Relaxed point defects in In7GaO12 (C2/c)

Each is one defect in a periodic cell, named by the atoms that it adds and removes. Nearby atoms may have rearranged, and its site needn't be the most stable one. Unless it was free, the lattice is the bulk crystal's, which may come from another functional.

O in place of one In atom (Ga4In27O49, charge -5), loosely relaxed in r2SCAN:
80
Lattice="-7.083 0 7.1203 0 -10.0448 0 7.0878 0 7.123" pbc="T T T"
O 0.376 -8.609 1.591
O -0.271 -1.331 1.652
In -1.737 -7.808 1.823
In -1.732 -2.898 1.805
O 0.045 -4.1 1.911
O -2.072 -6.134 3.006
In 0.336 -10.005 3.312
O 2.056 -1.384 3.271
O -1.562 -9.229 3.362
O 1.605 -6.026 3.462
In 3.504 -4.997 3.62
In -0.357 -5.155 3.777
O -2.014 -3.621 3.826
O 2.081 -8.785 3.862
O -4.179 -8.95 4.954
O -3.21 -1.412 5.145
O 3.807 -6.434 5.228
O 0.003 -0.893 5.202
In 1.71 -7.244 5.296
O -3.735 -5.526 5.322
O 3.249 -3.667 5.32
In -5.231 -2.179 5.305
In 1.772 -2.127 5.298
In -5.082 -7.15 5.434
O 0.336 -3.683 5.383
O 3.625 -0.875 5.399
O -0.216 -6.412 5.471
In -1.499 -2.522 5.589
In -3.269 -9.75 6.703
O -1.346 -8.866 6.821
O 1.573 -8.8 6.75
O 5.577 -3.658 6.846
O -5.583 -3.639 6.779
In 3.841 -5.087 6.945
In -7.007 -9.99 7.1
O 5.201 -9.051 7.056
In -0.016 -5.098 7.068
Ga -7.069 -4.951 7.112
O -1.936 -4.112 7.086
O -5.077 -0.914 7.127
Ga 0.015 -0.054 7.101
O -3.734 -7.609 7.166
O 1.962 -6.03 7.194
In 3.306 -9.988 7.277
O 1.557 -1.36 7.348
O 5.572 -6.291 7.405
In -3.768 -5.193 7.362
O -1.451 -1.384 7.427
O -5.715 -6.16 7.534
In -5.527 -2.499 8.608
In -1.817 -7.97 8.698
In 1.509 -7.575 8.66
O 0.28 -3.678 8.7
O -0.331 -6.411 8.803
O 3.497 -4.11 8.776
O 3.885 -1.364 8.849
O -3.449 -9.425 8.91
O 3.286 -8.63 8.948
In -1.765 -2.837 8.887
O 0.114 -9.205 8.998
In -4.896 -7.585 9.004
O -3.804 -3.637 9.047
In 2.017 -2.535 9.078
O -3.088 -6.316 9.227
O 2.014 -6.371 10.337
O -1.923 -1.316 10.386
In 0.305 -5.041 10.45
O 1.608 -1.03 10.545
In 3.626 -0.023 10.566
Ga 3.529 -5.028 10.66
Ga -3.452 -0.018 10.676
O -1.578 -4.034 10.75
In -0.206 -10.006 10.91
O 1.974 -3.697 10.92
O -1.957 -8.698 10.974
In -1.964 -2.496 12.227
O 0.003 -5.847 12.368
O 0.334 -8.623 12.555
O -0.228 -1.364 12.609
In -1.456 -7.475 12.669

O in place of one In atom (Ga4In27O49, charge +2, atomic moments summing to 2.6 μB), loosely relaxed in r2SCAN:
80
Lattice="-7.083 0 7.1203 0 -10.0448 0 7.0878 0 7.123" pbc="T T T"
In 1.482 -2.592 1.533
O 0.273 -8.755 1.647
O -0.638 -1.361 1.731
O 0.086 -4.238 1.775
O -1.771 -2.154 1.783
O -2.041 -6.364 3.237
O 1.852 -1.353 3.225
In 0.31 -9.924 3.494
O 1.552 -5.951 3.46
Ga -3.579 -5.095 3.608
In 3.536 -5.012 3.568
In -3.579 -9.972 3.667
O -1.62 -9.085 3.651
In -0.382 -5.025 3.715
O 2.042 -8.72 3.903
O -2.162 -3.792 3.962
In 5.064 -2.49 5.089
In -2.025 -7.514 5.156
O 3.807 -6.399 5.192
O -3.287 -1.4 5.237
In 1.772 -7.152 5.338
O 0.287 -3.656 5.337
O 3.258 -3.657 5.342
In 1.772 -2.134 5.339
O 3.547 -0.839 5.325
O -3.875 -8.71 5.362
O -3.503 -5.916 5.446
O -0.002 -0.837 5.351
O -0.264 -6.398 5.484
In -1.519 -2.487 5.589
O 5.706 -3.792 6.719
O 1.501 -8.72 6.775
O -5.513 -3.787 6.786
O -1.53 -8.698 6.868
O 5.163 -9.084 7.026
In 3.926 -5.025 6.963
In -3.271 -0.051 6.963
Ga -0.015 -10.017 7.148
In 0.007 -5.011 7.109
O -1.934 -4.034 7.071
In 3.234 -9.923 7.182
O 1.992 -5.952 7.218
O -5.236 -1.024 7.219
In -3.804 -5.019 7.345
O -5.577 -6.412 7.388
O 5.585 -6.365 7.439
O 1.693 -1.352 7.451
O -1.507 -1.274 7.463
In 1.527 -7.546 8.674
O 0.28 -3.618 8.727
O -3.607 -9.203 8.832
O -0.307 -6.373 8.829
In -1.77 -7.918 8.898
In 5.316 -7.878 8.9
O 3.456 -4.239 8.903
In -1.769 -2.822 8.899
O 4.184 -1.362 8.944
O 0.068 -9.203 8.966
O 3.271 -8.753 9.03
O -3.233 -6.372 8.967
In -5.066 -7.546 9.124
O -3.82 -3.617 9.072
In 2.062 -2.594 9.143
O -2.031 -1.275 10.334
O 2.038 -6.413 10.41
In 0.264 -5.021 10.453
Ga -3.525 -10.019 10.65
O 1.697 -1.023 10.576
O -1.606 -4.037 10.727
In -0.268 -0.051 10.833
O -2.011 -8.699 10.93
O 1.972 -3.788 11.012
O 0.337 -8.711 12.435
O -0.037 -5.918 12.353
In 1.774 -7.143 12.461
In 1.775 -2.265 12.46
In -1.515 -7.515 12.641
O -0.253 -1.4 12.558
In 0.038 -9.974 14.13
Ga 0.04 -5.095 14.19

O in place of one In atom (Ga4In27O49, charge -2, atomic moments summing to 0.9 μB), loosely relaxed in r2SCAN:
80
Lattice="-7.083 0 7.1203 0 -10.0448 0 7.0878 0 7.123" pbc="T T T"
Ga -0.021 -4.992 0.037
In 0.007 -0.017 0.022
O 0.275 -8.574 1.643
In 1.367 -2.561 1.565
O -0.248 -1.224 1.721
In -1.755 -7.844 1.78
O 0.198 -4.305 1.828
O -2.064 -6.353 3.223
In 0.29 -10.033 3.337
O 2.048 -1.36 3.298
O 1.595 -5.993 3.539
In -3.552 -9.969 3.643
O -1.603 -9.049 3.645
In 3.511 -4.991 3.586
In -0.37 -4.983 3.684
O 2.029 -8.762 3.897
O -2.106 -3.855 4.075
In -2.038 -7.487 5.133
In 5.089 -2.524 5.132
O 3.832 -6.402 5.202
O -3.241 -1.384 5.2
O -3.864 -8.7 5.338
In 1.768 -7.181 5.324
O 3.224 -3.651 5.31
In -5.287 -2.223 5.342
In 1.792 -2.101 5.343
O -0.008 -0.835 5.295
In -5.319 -7.134 5.364
O 0.346 -3.652 5.401
O 3.612 -0.83 5.372
O -0.293 -6.392 5.471
O -3.52 -5.917 5.453
In -1.506 -2.524 5.552
O 5.663 -3.842 6.617
O 1.484 -8.74 6.775
O -5.532 -3.749 6.77
O -1.515 -8.699 6.862
In -3.246 -0.045 6.94
O 5.161 -9.023 7.037
In 3.912 -4.973 7
O 1.945 -6.022 7.148
In 0.013 -5.012 7.098
O -1.937 -4.044 7.107
Ga 0.003 -0.009 7.135
In 3.243 -9.891 7.176
O -5.12 -1.004 7.152
In -3.847 -4.984 7.34
O -5.55 -6.387 7.388
O 5.576 -6.332 7.463
O -1.496 -1.285 7.452
O 1.613 -1.32 7.457
O 4.217 -1.643 8.105
In 1.523 -7.527 8.668
O 0.254 -3.623 8.742
O -3.584 -9.193 8.831
O -0.323 -6.372 8.827
In -1.772 -7.931 8.912
O 3.298 -4.326 8.868
In -1.801 -2.824 8.905
O 0.061 -9.194 8.986
O 3.266 -8.745 9.021
O -3.217 -6.361 8.978
In -5.056 -7.506 9.147
O -3.856 -3.598 9.06
In 2.067 -2.645 9.13
O 4.137 -1.656 9.458
O -1.994 -1.28 10.349
O 2.008 -6.438 10.422
In 0.272 -5.022 10.473
O 1.679 -1.008 10.572
Ga 3.56 -5.003 10.666
O -1.622 -4.054 10.696
Ga -3.541 -0.016 10.665
In -0.256 -0.038 10.886
O -2.001 -8.7 10.952
O 1.955 -3.774 11.042
O -0.029 -5.935 12.351
O 0.345 -8.736 12.519
O -0.235 -1.397 12.573
In -1.489 -7.494 12.682

O in place of one In atom (Ga4In27O49, charge -4, atomic moments summing to 0.9 μB), loosely relaxed in r2SCAN:
80
Lattice="-7.083 0 7.1203 0 -10.0448 0 7.0878 0 7.123" pbc="T T T"
Ga 0.008 -4.973 0.007
O 0.365 -8.623 1.584
O -0.278 -1.337 1.658
In -1.745 -7.81 1.827
In -1.742 -2.9 1.798
O 0.043 -4.122 1.9
O -2.073 -6.131 2.997
In 0.324 -10.015 3.322
O 2.057 -1.377 3.273
O -1.558 -9.208 3.39
O 1.609 -6.038 3.446
In -3.455 -10.03 3.503
In 3.51 -5.031 3.575
In -0.362 -5.16 3.778
O -2.013 -3.62 3.821
O 2.067 -8.788 3.869
O -4.095 -8.888 5.103
O 3.815 -6.435 5.193
O -3.209 -1.41 5.161
O 0.007 -0.895 5.218
In 1.71 -7.244 5.302
O -3.742 -5.523 5.308
O 3.252 -3.679 5.29
In -5.238 -2.186 5.316
In 1.783 -2.132 5.306
In -5.151 -7.101 5.386
O 0.343 -3.686 5.375
O 3.626 -0.873 5.407
O -0.215 -6.414 5.471
In -1.483 -2.524 5.574
In -3.203 -9.89 6.787
O 1.585 -8.796 6.763
O -5.584 -3.659 6.789
O 5.578 -3.665 6.84
O -1.345 -8.861 6.853
In 3.842 -5.079 6.928
O -3.685 -7.634 7.046
In -7.012 -10.002 7.097
O 5.199 -9.048 7.057
In -0.013 -5.094 7.066
O -1.93 -4.091 7.075
O -5.076 -0.939 7.145
Ga 0.032 -0.043 7.097
O 1.971 -6.03 7.188
In 3.312 -9.997 7.301
In -3.806 -5.083 7.312
O 5.577 -6.298 7.399
O -1.482 -1.365 7.427
O 1.555 -1.356 7.359
O -5.677 -6.202 7.502
In -5.545 -2.508 8.631
In -1.767 -7.988 8.737
In 1.519 -7.568 8.656
O 0.284 -3.66 8.697
O -0.332 -6.401 8.813
O 3.49 -4.108 8.772
O -3.485 -9.364 8.906
In -1.761 -2.836 8.882
O 3.886 -1.35 8.887
O 0.131 -9.209 9.01
O 3.284 -8.635 8.987
In -4.942 -7.592 9.026
O -3.807 -3.641 9.039
O -3.152 -6.358 9.071
In 2.026 -2.51 9.095
O 2.01 -6.366 10.339
In 0.306 -5.024 10.441
O -1.939 -1.311 10.375
Ga 3.537 -5.018 10.645
O 1.645 -0.982 10.594
O -1.597 -4.057 10.723
Ga -3.472 -0.011 10.683
In -0.218 -10.022 10.911
O 1.965 -3.682 10.922
O -1.962 -8.693 10.958
In -1.977 -2.508 12.219
O 0 -5.845 12.363
O 0.343 -8.633 12.537
O -0.233 -1.378 12.605
In -1.461 -7.485 12.669

Ga in place of one O atom (Ga5In28O47, charge +3), loosely relaxed in r2SCAN:
80
Lattice="-7.083 0 7.1203 0 -10.0448 0 7.0878 0 7.123" pbc="T T T"
O 0.314 -8.563 1.587
In 1.543 -2.512 1.59
O 0.041 -4.127 1.821
In -1.784 -2.881 1.837
O -0.32 -1.326 1.782
O -2.038 -6.283 3.237
O 2.035 -1.336 3.295
In 0.301 -10.023 3.396
O 1.654 -6.014 3.525
Ga -3.509 -4.96 3.529
O -1.566 -9.055 3.588
In -3.504 -0.043 3.557
In -0.263 -5.045 3.747
O -2.011 -3.679 3.839
O 2.063 -8.801 3.954
In -1.993 -7.537 5.124
In 5.022 -2.473 5.068
O -3.832 -8.726 5.227
O 3.847 -6.373 5.247
O 3.204 -3.651 5.244
O -3.252 -1.411 5.201
In -5.275 -2.211 5.334
O -0.043 -0.847 5.27
In 1.752 -7.225 5.372
O -3.521 -5.885 5.439
O 0.335 -3.679 5.367
In 1.759 -2.098 5.353
O 3.605 -0.845 5.427
O -0.27 -6.414 5.47
In -1.484 -2.49 5.565
O 1.51 -8.768 6.791
O -1.525 -8.711 6.84
O -5.522 -3.814 6.793
O 5.489 -3.63 6.83
In 3.72 -4.948 6.873
In -3.262 -0.041 6.919
O -1.908 -4.024 7.048
O 5.127 -9.021 7.111
In 0.001 -5.007 7.103
Ga -0.003 -0.015 7.113
O 1.924 -5.996 7.16
O -5.169 -1.018 7.176
In 6.993 -0.132 7.164
In 3.236 -10.014 7.331
In -3.747 -4.976 7.312
Ga -6.462 -7.215 7.355
O -1.514 -1.271 7.446
O 1.523 -1.34 7.396
O 5.941 -6.389 7.482
In 1.485 -7.551 8.621
O 0.293 -3.612 8.738
O -0.317 -6.357 8.847
O 3.528 -4.157 8.796
O -3.509 -9.239 8.876
In -1.716 -7.942 8.866
O -3.207 -6.356 8.896
In -1.744 -2.812 8.876
O 0.062 -9.202 8.973
In 5.186 -7.841 8.965
O -3.795 -3.624 9.026
O 3.869 -1.334 8.952
O 3.214 -8.656 9.085
In 2.034 -2.502 9.122
In -4.844 -7.626 9.335
O 2.071 -6.293 10.275
O -2.021 -1.3 10.339
In 0.298 -4.96 10.448
In -3.523 -4.986 10.67
O -1.59 -4.038 10.741
O 1.616 -0.971 10.65
Ga -3.516 -0.064 10.701
In -0.288 -0.111 10.811
O -1.919 -8.725 10.967
O 2.05 -3.727 10.996
In 1.916 -7.148 12.14
O 0.081 -5.845 12.412
In -1.569 -7.538 12.641
O -0.278 -1.381 12.587
O 0.391 -8.484 12.93
Ga -0.09 -4.71 14.139

Ga in place of one O atom (Ga5In28O47, charge +5), loosely relaxed in r2SCAN:
80
Lattice="-7.083 0 7.1203 0 -10.0448 0 7.0878 0 7.123" pbc="T T T"
O 0.301 -8.602 1.645
In 1.567 -2.428 1.593
O -0.212 -1.191 1.698
In -1.758 -8.024 1.801
Ga -1.658 -5.098 1.773
O -0.316 -3.919 2.277
O -1.958 -6.085 3.295
O 2.017 -1.307 3.323
In 0.328 -9.935 3.419
O 1.686 -6.016 3.519
In -3.565 -10.014 3.625
Ga 3.538 -10.023 3.562
O -1.601 -8.997 3.674
O 2.05 -8.738 3.907
In -0.011 -5.034 4.032
In 5.014 -2.448 5.066
O -3.197 -1.521 5.116
In -2.01 -7.538 5.219
O 3.841 -6.413 5.233
O 3.179 -3.627 5.242
O -3.841 -8.726 5.339
O -0.029 -0.768 5.314
In 1.813 -7.273 5.379
In -5.32 -7.229 5.359
O -3.502 -5.888 5.416
In -5.318 -2.222 5.364
In 1.772 -2.018 5.367
O 0.25 -3.584 5.464
O 3.59 -0.828 5.457
O -0.254 -6.437 5.56
In -1.436 -2.348 5.753
O 1.516 -8.734 6.841
In 3.644 -4.972 6.773
O -1.505 -8.697 6.895
O 5.559 -3.807 6.896
O -5.66 -3.722 6.88
In -3.232 -0.027 6.952
In -6.97 -9.968 7.08
O 5.169 -9.075 7.074
O -1.971 -3.997 7.056
O -5.087 -1.005 7.135
Ga 0.009 -9.996 7.192
O 1.903 -5.954 7.223
In -0.075 -5.032 7.205
In 3.22 -9.955 7.318
O -5.593 -6.338 7.348
In -3.835 -4.985 7.345
O 1.509 -1.321 7.43
O -1.507 -1.223 7.542
O 5.605 -6.316 7.571
In 5.343 -2.445 8.521
In 1.475 -7.57 8.693
O -3.608 -9.191 8.83
O 0.265 -3.607 8.776
In -1.783 -7.953 8.927
O -3.219 -6.362 8.916
O -0.348 -6.377 8.864
In -1.81 -2.791 8.933
O 0.057 -9.193 9.025
O 3.782 -4.215 8.993
O 3.775 -1.296 8.981
O 3.276 -8.621 9.094
In -5.018 -7.547 9.116
O -3.854 -3.625 9.058
In 1.937 -2.432 9.188
O 1.947 -6.435 10.442
In 0.212 -5.016 10.433
O -2.047 -1.266 10.367
In -3.481 -5.051 10.644
O 1.607 -0.978 10.714
Ga 3.285 -5.178 10.777
O -1.619 -4.019 10.762
In -0.311 -0.055 10.9
O -2.044 -8.718 10.95
O 2.014 -3.769 11.004
O -0.11 -5.972 12.296
O 0.309 -8.721 12.494
In -1.558 -7.61 12.656
O -0.304 -1.444 12.682
Ga 0.114 -5.066 13.893

Ga in place of one O atom (Ga5In28O47, charge +4, atomic moments summing to 0.7 μB), loosely relaxed in r2SCAN:
80
Lattice="-7.083 0 7.1203 0 -10.0448 0 7.0878 0 7.123" pbc="T T T"
O 0.299 -8.598 1.646
In 1.561 -2.435 1.594
O -0.212 -1.182 1.699
In -1.761 -8.013 1.805
Ga -1.652 -5.096 1.772
O -0.298 -3.916 2.261
O -1.957 -6.103 3.284
O 2.02 -1.307 3.322
In 0.325 -9.936 3.418
O 1.679 -6.012 3.522
In -3.568 -10.015 3.625
Ga 3.536 -10.024 3.562
O -1.603 -9.002 3.675
O 2.048 -8.737 3.906
In -0.019 -5.021 4.037
In 5.018 -2.45 5.071
O -3.208 -1.511 5.124
In -2.009 -7.542 5.216
O 3.835 -6.411 5.234
O 3.18 -3.626 5.232
O -3.842 -8.728 5.342
O -0.03 -0.774 5.31
In 1.807 -7.27 5.379
In -5.318 -7.228 5.359
O -3.499 -5.894 5.421
In -5.321 -2.221 5.364
In 1.774 -2.018 5.369
O 0.274 -3.59 5.492
O 3.59 -0.824 5.454
O -0.258 -6.438 5.563
In -1.443 -2.366 5.729
O 1.514 -8.737 6.84
In 3.639 -4.963 6.777
O -1.505 -8.7 6.897
O 5.564 -3.801 6.882
O -5.653 -3.724 6.875
In -3.231 -0.033 6.952
In -6.971 -9.965 7.082
O 5.167 -9.07 7.075
O -1.969 -4.003 7.058
O -5.09 -1.005 7.141
Ga 0.008 -10.004 7.189
O 1.901 -5.963 7.225
In -0.071 -5.034 7.211
In 3.22 -9.955 7.32
O -5.59 -6.34 7.347
In -3.835 -4.985 7.344
O 1.508 -1.319 7.431
O -1.507 -1.233 7.527
O 5.609 -6.314 7.565
In 5.342 -2.442 8.523
In 1.476 -7.57 8.696
O -3.607 -9.191 8.83
O 0.267 -3.607 8.78
In -1.785 -7.952 8.927
O -3.221 -6.362 8.92
O -0.349 -6.379 8.873
In -1.806 -2.792 8.929
O 0.053 -9.194 9.025
O 3.779 -4.218 8.988
O 3.771 -1.288 8.985
O 3.273 -8.621 9.095
In -5.022 -7.542 9.118
O -3.851 -3.622 9.056
In 1.946 -2.44 9.185
O 1.952 -6.432 10.444
In 0.217 -5.012 10.439
O -2.046 -1.265 10.365
In -3.487 -5.047 10.646
O 1.602 -0.981 10.709
Ga 3.298 -5.172 10.783
O -1.619 -4.018 10.759
In -0.31 -0.056 10.9
O -2.046 -8.717 10.952
O 2.012 -3.77 11.008
O -0.109 -5.973 12.297
O 0.308 -8.72 12.492
In -1.561 -7.605 12.658
O -0.302 -1.435 12.68
Ga 0.111 -5.065 13.898

In in place of one O atom (Ga4In29O47, charge +1), loosely relaxed in r2SCAN:
80
Lattice="-7.083 0 7.1203 0 -10.0448 0 7.0878 0 7.123" pbc="T T T"
Ga -0.03 -4.983 0.031
O 0.254 -8.642 1.616
In 1.492 -2.52 1.588
In -1.733 -3.001 1.743
O -0.341 -1.343 1.753
O 0.061 -4.177 1.877
O -2.026 -6.283 3.26
O 2.033 -1.321 3.259
In -3.096 -0.296 3.269
In 0.343 -9.98 3.366
O 1.591 -6.007 3.511
Ga 3.537 -10.011 3.605
In 3.515 -5.011 3.566
O -1.558 -8.989 3.666
In -0.278 -5.05 3.789
O -2.039 -3.645 3.833
O 2.031 -8.741 3.905
In -2.031 -7.498 5.147
In 5.036 -2.5 5.103
O 3.808 -6.41 5.178
In -4.739 -9.392 5.274
In 1.771 -7.213 5.347
O 3.22 -3.669 5.291
In 1.779 -2.112 5.322
O -3.213 -1.297 5.26
O -0.029 -0.839 5.252
O -3.46 -5.854 5.44
O 0.347 -3.694 5.389
O 3.596 -0.838 5.388
O -0.282 -6.437 5.512
In -1.454 -2.52 5.563
O -1.642 -8.752 6.836
O 1.5 -8.744 6.798
O -5.551 -3.7 6.834
O 5.589 -3.673 6.824
In 3.817 -5.048 6.892
O 5.113 -8.999 7.037
O -5.165 -0.805 7.017
Ga 0.06 -10.041 7.099
In 0.026 -5.038 7.117
O -1.915 -4.038 7.072
In 3.231 -9.967 7.246
O 1.953 -6.032 7.196
In 6.916 -0.05 7.161
In -3.053 -0.297 7.307
O -5.591 -6.278 7.423
O 5.571 -6.273 7.437
In -3.793 -4.964 7.374
O 1.542 -1.327 7.387
O -1.318 -1.37 7.495
In 1.54 -7.566 8.705
O 0.306 -3.63 8.736
O 3.917 -1.449 8.706
O -0.306 -6.376 8.847
O 3.518 -4.199 8.813
O -3.594 -9.175 8.898
In -1.774 -7.888 8.915
In 5.313 -7.77 8.896
In -1.739 -2.879 8.932
O 0.026 -9.196 8.95
O -3.24 -6.359 8.955
O 3.311 -8.708 9.071
In -5.079 -7.522 9.129
O -3.817 -3.589 9.059
In 2.062 -2.554 9.051
O -2.059 -1.274 10.304
O 2.038 -6.311 10.398
In 0.267 -4.979 10.423
Ga 3.574 -5.004 10.641
O -1.612 -4.041 10.736
O 1.769 -0.793 10.772
In -0.355 -0.063 10.808
O -2.002 -8.684 10.966
O 2.038 -3.708 10.955
O -0.091 -5.791 12.374
In 1.756 -2.298 12.447
O 0.321 -8.71 12.506
In 1.722 -6.816 12.487
O -0.267 -1.398 12.553
In -1.525 -7.482 12.671

In in place of one O atom (Ga4In29O47, charge +3), loosely relaxed in r2SCAN:
80
Lattice="-7.083 0 7.1203 0 -10.0448 0 7.0878 0 7.123" pbc="T T T"
O 0.334 -8.598 1.629
In 1.548 -2.504 1.592
O 0.033 -4.127 1.814
O -0.312 -1.329 1.779
In -1.789 -2.864 1.852
In 2.281 -7.679 2.301
O -2.035 -6.282 3.245
O 2.043 -1.351 3.307
In 0.299 -10.035 3.402
O 1.633 -6.027 3.521
Ga -3.508 -4.949 3.528
O -1.567 -9.052 3.591
In -3.484 -0.058 3.554
In -0.269 -5.044 3.751
O -2.01 -3.677 3.847
O 2.073 -8.836 4.013
In -1.987 -7.54 5.129
In 5.017 -2.463 5.063
O -3.808 -8.752 5.232
O 3.82 -6.386 5.218
O -3.241 -1.42 5.205
O 3.209 -3.667 5.26
In -5.271 -2.195 5.328
O -0.042 -0.855 5.277
In 1.744 -7.219 5.386
O -3.554 -5.908 5.417
O 0.335 -3.686 5.372
In 1.766 -2.11 5.364
O 3.609 -0.848 5.442
O -0.276 -6.411 5.483
In -1.479 -2.498 5.577
O 1.508 -8.773 6.796
O -1.522 -8.718 6.847
O -5.526 -3.782 6.788
O 5.459 -3.548 6.845
In 3.762 -4.988 6.897
In -3.248 -0.054 6.926
Ga 6.951 -4.604 6.991
O 5.156 -9.013 7.113
In 0.004 -5.005 7.11
O -1.918 -4.039 7.051
Ga 0 -0.025 7.125
O 1.929 -5.992 7.164
O -5.159 -1.002 7.179
In 7.017 -0.114 7.159
In 3.243 -10.009 7.335
In -6.347 -7.049 7.331
In -3.756 -4.995 7.304
O 1.526 -1.339 7.4
O 5.754 -6.296 7.45
O -1.51 -1.283 7.453
In 1.474 -7.557 8.601
O 0.287 -3.608 8.739
O 3.527 -4.142 8.805
O -3.503 -9.27 8.885
In -1.715 -7.95 8.873
O -3.212 -6.371 8.915
O -0.323 -6.357 8.853
In -1.748 -2.815 8.887
O 3.87 -1.323 8.948
O 0.06 -9.203 8.989
In 5.193 -7.83 8.962
O -3.8 -3.636 9.021
O 3.215 -8.647 9.091
In 2.03 -2.499 9.124
O 2.071 -6.266 10.221
In 0.293 -4.953 10.446
O -1.995 -1.296 10.35
O 1.627 -0.965 10.649
In -3.539 -4.984 10.676
Ga -3.5 -0.084 10.718
O -1.593 -4.047 10.751
In -0.267 -0.063 10.867
O -1.963 -8.722 10.96
O 2.04 -3.727 11.002
In 1.934 -7.232 12.005
O 0.081 -5.849 12.434
In -1.589 -7.54 12.631
O -0.269 -1.394 12.601
O 0.371 -8.561 12.717

In in place of one O atom (Ga4In29O47, charge +5), loosely relaxed in r2SCAN:
80
Lattice="-7.083 0 7.1203 0 -10.0448 0 7.0878 0 7.123" pbc="T T T"
In -0.034 -0.141 0.033
O 0.469 -8.44 1.526
O 0.109 -4.161 1.749
O -0.247 -1.326 1.797
In -1.766 -2.868 1.852
In 2.29 -7.689 2.301
O -2.083 -6.262 3.295
O 2.075 -1.345 3.334
In 0.301 -10.031 3.424
O 1.602 -6.027 3.443
Ga -3.518 -4.93 3.536
O -1.547 -9.032 3.55
In -3.458 -0.084 3.564
In -0.262 -5.037 3.74
O -1.976 -3.673 3.833
O 2.038 -8.852 3.998
O 3.75 -6.432 5.11
In 5.029 -2.466 5.063
O -3.808 -8.771 5.237
In -1.991 -7.523 5.151
O -3.187 -1.413 5.199
O 0.383 -3.688 5.337
O 3.25 -3.684 5.251
In -5.209 -2.116 5.293
O -0.01 -0.854 5.277
In 1.684 -7.23 5.36
In 1.8 -2.119 5.373
O 3.637 -0.828 5.448
O -0.28 -6.392 5.466
O -3.578 -5.952 5.484
In 5.087 -7.888 5.569
In -1.421 -2.482 5.56
O 1.518 -8.787 6.791
O -1.502 -8.711 6.824
O -5.304 -3.577 6.835
In 3.761 -4.999 6.876
O 5.503 -3.528 6.851
In -3.202 -0.054 6.92
O -1.825 -4.003 7.033
In 0.058 -4.991 7.087
Ga 0.009 -0.026 7.119
O 5.165 -9.175 7.246
O 1.936 -6.018 7.156
O -5.138 -0.913 7.17
In -6.926 -7.022 7.272
In -3.644 -4.899 7.27
O 5.258 -6.5 7.404
O 1.519 -1.378 7.405
In 3.194 -0.038 7.376
O -1.48 -1.277 7.451
In 1.421 -7.558 8.592
O 0.326 -3.621 8.739
In -5.414 -2.426 8.736
In -1.735 -7.942 8.833
O -3.298 -6.382 8.792
O -0.364 -6.344 8.844
O 3.541 -4.15 8.803
O -3.508 -9.272 8.857
In -1.669 -2.82 8.883
O 0.031 -9.202 8.972
In 4.959 -7.819 9.037
O -3.71 -3.62 9.042
O 3.895 -1.344 8.972
O 3.093 -8.711 9.135
In 2.064 -2.525 9.123
O 2.006 -6.292 10.275
O -1.985 -1.346 10.341
In 0.329 -4.955 10.417
In -3.531 -4.999 10.646
O 1.641 -0.967 10.619
Ga -3.5 -0.122 10.669
O -1.527 -4.124 10.814
In -0.265 -0.104 10.807
O -2.004 -8.812 10.896
O 2.051 -3.739 11.029
In 1.926 -7.275 12.058
O -0.237 -1.388 12.581
O 0.225 -8.432 12.716
O 0.451 -5.675 12.906
Ga 0.081 -4.248 14.084

In in place of one O atom (Ga4In29O47, charge +4, atomic moments summing to 0.8 μB), relaxed in r2SCAN:
80
Lattice="-7.083 0 7.1203 0 -10.0448 0 7.0878 0 7.123" pbc="T T T"
O 0.384 -8.535 1.595
In 1.559 -2.499 1.604
O 0.034 -4.117 1.83
O -0.306 -1.31 1.789
In -1.793 -2.852 1.872
In 2.281 -7.688 2.313
O -2.053 -6.276 3.269
O 2.045 -1.35 3.314
In 0.307 -10.036 3.416
O 1.626 -6.031 3.501
O -1.545 -9.039 3.566
In -3.464 -0.071 3.553
Ga 3.582 -0.095 3.599
In -0.274 -5.041 3.763
O -2.013 -3.677 3.858
O 2.07 -8.842 4.019
In -1.978 -7.546 5.14
In 5.014 -2.465 5.063
O -3.793 -8.773 5.234
O 3.814 -6.377 5.21
O 3.209 -3.665 5.246
O -3.235 -1.427 5.209
In -5.267 -2.194 5.33
O -0.039 -0.853 5.282
In 1.735 -7.218 5.384
O -3.586 -5.941 5.438
O 0.345 -3.685 5.371
In 1.769 -2.107 5.372
O 3.617 -0.84 5.446
In 5.448 -7.569 5.501
O -0.275 -6.407 5.487
In -1.465 -2.492 5.578
O 1.511 -8.775 6.792
O -1.521 -8.727 6.844
O -5.528 -3.792 6.806
In 3.743 -4.964 6.893
O 5.442 -3.525 6.86
In -3.24 -0.073 6.933
Ga 6.932 -4.565 7.027
O -1.896 -4.03 7.046
O 5.17 -9.001 7.131
In 0.014 -4.999 7.114
Ga 0.004 -0.029 7.126
In -6.436 -7.083 7.243
O 1.929 -5.994 7.162
O -5.163 -1.008 7.179
In 7.011 -0.137 7.153
In 3.24 -10.007 7.34
In -3.73 -4.951 7.277
O 1.529 -1.339 7.404
O 5.751 -6.274 7.462
O -1.502 -1.286 7.46
In 1.459 -7.559 8.587
O -3.265 -6.382 8.844
O 3.526 -4.136 8.81
O 0.293 -3.613 8.75
O -3.507 -9.274 8.885
In -1.723 -7.951 8.856
O -0.342 -6.354 8.864
In -1.729 -2.821 8.889
O 3.874 -1.316 8.945
O 0.057 -9.203 8.983
In 5.163 -7.803 8.969
O -3.781 -3.631 9.017
O 3.204 -8.642 9.105
In 2.032 -2.496 9.127
O 2.063 -6.253 10.2
O -2 -1.311 10.348
In 0.302 -4.953 10.456
In -3.55 -4.981 10.663
Ga 3.574 -4.939 10.653
O 1.637 -0.964 10.651
O -1.584 -4.077 10.773
In -0.269 -0.093 10.835
O -1.956 -8.734 10.947
O 2.038 -3.731 11.015
In 1.959 -7.288 11.936
O 0.146 -5.859 12.511
O -0.268 -1.395 12.589
O 0.378 -8.55 12.73
